Relaxed surfaces of PdRhMg2 (Pmma)

Miller indices refer to the conventional cell with roughly a = 4.4 Å, b = 3.1 Å, c = 8.8 Å. A slab's termination, or an adsorbate's site, needn't be the most stable one. Unless it was free, the lattice is the bulk crystal's, which may come from another functional.

A (001) slab (4 Mg, 2 Pd and 2 Rh atoms), relaxed in RPBE:
8
Lattice="3.2083 0 0 0 4.4829 0 0 0 21.1044" pbc="T T F"
Mg 1.604 1.121 7.19
Pd 0 3.362 7.338
Rh 0 1.121 9.362
Mg 1.604 3.362 9.533
Mg 1.604 1.121 11.571
Rh 0 3.362 11.742
Pd 0 1.121 13.767
Mg 1.604 3.362 13.914

A (001) slab with H added as an adsorbate (1 H, 8 Mg, 4 Pd and 4 Rh atoms), relaxed in RPBE with the first 8 atoms held:
17
Lattice="3.2083 4.4829 0 -3.2083 4.4829 0 0 0 21.1044" pbc="T T F"
Mg -1.604 5.604 5.94
Mg 1.604 5.604 5.94
Pd 0 3.362 6.088
Pd 0 7.845 6.088
Rh 0 1.121 8.112
Rh 0 5.604 8.112
Mg -1.604 3.362 8.283
Mg 1.604 3.362 8.283
Mg -1.604 5.604 10.335
Mg 1.604 5.604 10.35
Rh 0 3.362 10.474
Rh 0 7.845 10.474
Pd 0.034 1.121 12.61
Pd -0.034 5.604 12.61
Mg -1.604 3.356 12.673
Mg 1.604 3.369 12.673
H -1.604 5.604 13.505

A (001) slab with H added as an adsorbate (1 H, 8 Mg, 4 Pd and 4 Rh atoms), relaxed in RPBE with the first 8 atoms held:
17
Lattice="3.2083 4.4829 0 -3.2083 4.4829 0 0 0 21.1044" pbc="T T F"
Mg -1.604 5.604 5.94
Mg 1.604 5.604 5.94
Pd 0 3.362 6.088
Pd 0 7.845 6.088
Rh 0 1.121 8.112
Rh 0 5.604 8.112
Mg -1.604 3.362 8.283
Mg 1.604 3.362 8.283
Mg -1.612 5.609 10.33
Mg 1.612 5.609 10.33
Rh 0 3.378 10.457
Rh 0 7.873 10.537
Pd 0 5.546 12.479
Pd 0 1.002 12.581
Mg -1.561 3.259 12.72
Mg 1.561 3.259 12.72
H 0 2.15 13.833

A (001) slab with CO added as an adsorbate (1 C, 8 Mg, 1 O, 4 Pd and 4 Rh atoms), relaxed in RPBE with the first 8 atoms held:
18
Lattice="3.2083 4.4829 0 -3.2083 4.4829 0 0 0 21.1044" pbc="T T F"
Mg -1.604 5.604 5.94
Mg 1.604 5.604 5.94
Pd 0 3.362 6.088
Pd 0 7.845 6.088
Rh 0 1.121 8.112
Rh 0 5.604 8.112
Mg -1.604 3.362 8.283
Mg 1.604 3.362 8.283
Mg -1.617 5.603 10.331
Mg 1.617 5.603 10.331
Rh 0 3.338 10.497
Rh 0 7.869 10.497
Pd 0 5.603 12.48
Mg -1.604 3.362 12.64
Mg 1.604 3.362 12.64
Pd 0 1.12 12.771
C 0 1.119 14.694
O 0 1.116 15.854

A (001) slab with CO added as an adsorbate (1 C, 8 Mg, 1 O, 4 Pd and 4 Rh atoms), relaxed in RPBE with the first 8 atoms held:
18
Lattice="3.2083 4.4829 0 -3.2083 4.4829 0 0 0 21.1044" pbc="T T F"
Mg -1.604 5.604 5.94
Mg 1.604 5.604 5.94
Pd 0 3.362 6.088
Pd 0 7.845 6.088
Rh 0 1.121 8.112
Rh 0 5.604 8.112
Mg -1.604 3.362 8.283
Mg 1.604 3.362 8.283
Mg -1.604 5.604 10.299
Mg 1.604 5.604 10.37
Rh 0 3.362 10.494
Rh 0 7.845 10.494
Mg -1.604 3.186 12.647
Mg 1.604 3.537 12.648
Pd 0.212 1.12 12.656
Pd -0.212 5.603 12.656
C -1.605 5.599 14.219
O -1.604 5.593 15.398
